Computed properties of Ca2OF2 (P-3m1)

Ca2OF2 was modelled from Ca2SF2 (P-3m1; itself a constructed crystal) by replacing S by O.

We optimised the atoms and lattice with plane-wave HSE06 in our DFT code, keeping the symmetry. We then ran RPA@r2SCAN (VASP) on the result. For comparison we relaxed it with r2SCAN (our DFT code).

Computing times, on virtual CPUs of a shared AMD EPYC server
Method | k-points | One run
HSE06 (our DFT code) | 8×8×4 | 31 s on 2 CPUs
r2SCAN (our DFT code) | 8×8×4 | 12 s on 1 CPU
TASK (VASP) | 8×8×4 | not given
r2SCAN (our DFT code, second run) | 8×8×4 | 16 s on 1 CPU
DSH (VASP) | 4×4×2 | not given
RPA@r2SCAN (VASP) | n/a | not given
HSE06+BSE (VASP) | 9×9×5 | not given
One run is the wall time to compute the 5-atom cell from scratch, at fixed geometry with those k-points, plus any analysis of its bands, orbitals and charges, which differs between methods. One run of DSH (VASP) leaves out the run for its permittivity. The time of a method with +BSE in its name includes its semilocal bands and screening, but not the run whose gap it borrows. The RPA's time for a cell covers about twenty starts of its program, on the primitive cell and several k-meshes, which count as one run.

The RPA's numerical error is about 5 meV per atom in a crystal with a clear gap and 15 in one without, or at times three times that, so it doesn't resolve smaller differences.

The crystal is trigonal (P-3m1). Its primitive cell in POSCAR format:
Ca2OF2
1.0
3.5995 0 0
-1.7998 3.1173 0
0 0 6.1341
F O Ca
2 1 2
Direct
0.3333 0.6667 0.6355
0.6667 0.3333 0.3645
0 0 0
0.3333 0.6667 0.219
0.6667 0.3333 0.781

Ca has 4 F at 2.26 to 2.55 and 3 O at 2.47 Å.

At 0 K, PBEsol in the program VASP finds no imaginary vibration at the zone centre.

Property | HSE06 | r2SCAN | RPA@r2SCAN
Band gap (eV) | 6.63 | 5.72 | n/a
Formation energy (eV/atom) | −3.583 | −3.773 | −3.742
Volume per atom (Å³) | 13.77 | 13.60 | n/a
Bulk modulus (GPa) | 86 | 94 | n/a
Harmonic-mean electron mass (m_e) | 0.473 | 0.485 | n/a
Shear modulus (GPa) | 41 | 45 | n/a

In HSE06 the gap is direct. TASK in the program VASP disagrees on the harmonic-mean electron mass, giving 1.095 m_e. LDA in our DFT code disagrees on the harmonic-mean electron mass, giving 0.978 m_e. Excitons were added by the Bethe-Salpeter equation (HSE06+BSE, in VASP), on PBEsol bands moved rigidly to the gap of HSE06. In tests, such excitons' binding energies lay up to 35% above those of published calculations. The ions are held still. In a polar crystal their screening weakens the real binding, at times severalfold if it is well under 1 eV. The equation's k-mesh and limited bands can put its refractive index 5% off, or 10% near the absorption edge. HSE06's gap is often 1 to 3 eV too narrow in a wide-gap crystal, and about 1 eV in a thin film, which puts the excitons too low by as much, and an index up to 15% too high. In HSE06+BSE, the lowest direct exciton's binding energy is 0.97 eV, the lowest bright exciton's energy is 5.66 eV and the mean refractive index at 589 nm is 1.76. The binding energy counts from the smallest direct gap, and that exciton is bright. The cohesive energies that follow leave out zero-point motion and spin-orbit coupling. Auxiliary-field quantum Monte Carlo (AFQMC, in our DFT code with VASP) gives a cohesive energy of 5.36 ± 0.12 eV/atom at the HSE06 geometry, while PBEsol gives 5.60, r2SCAN gives 5.52, Hartree-Fock gives 3.94 and the RPA on Hartree-Fock's orbitals gives 5.16.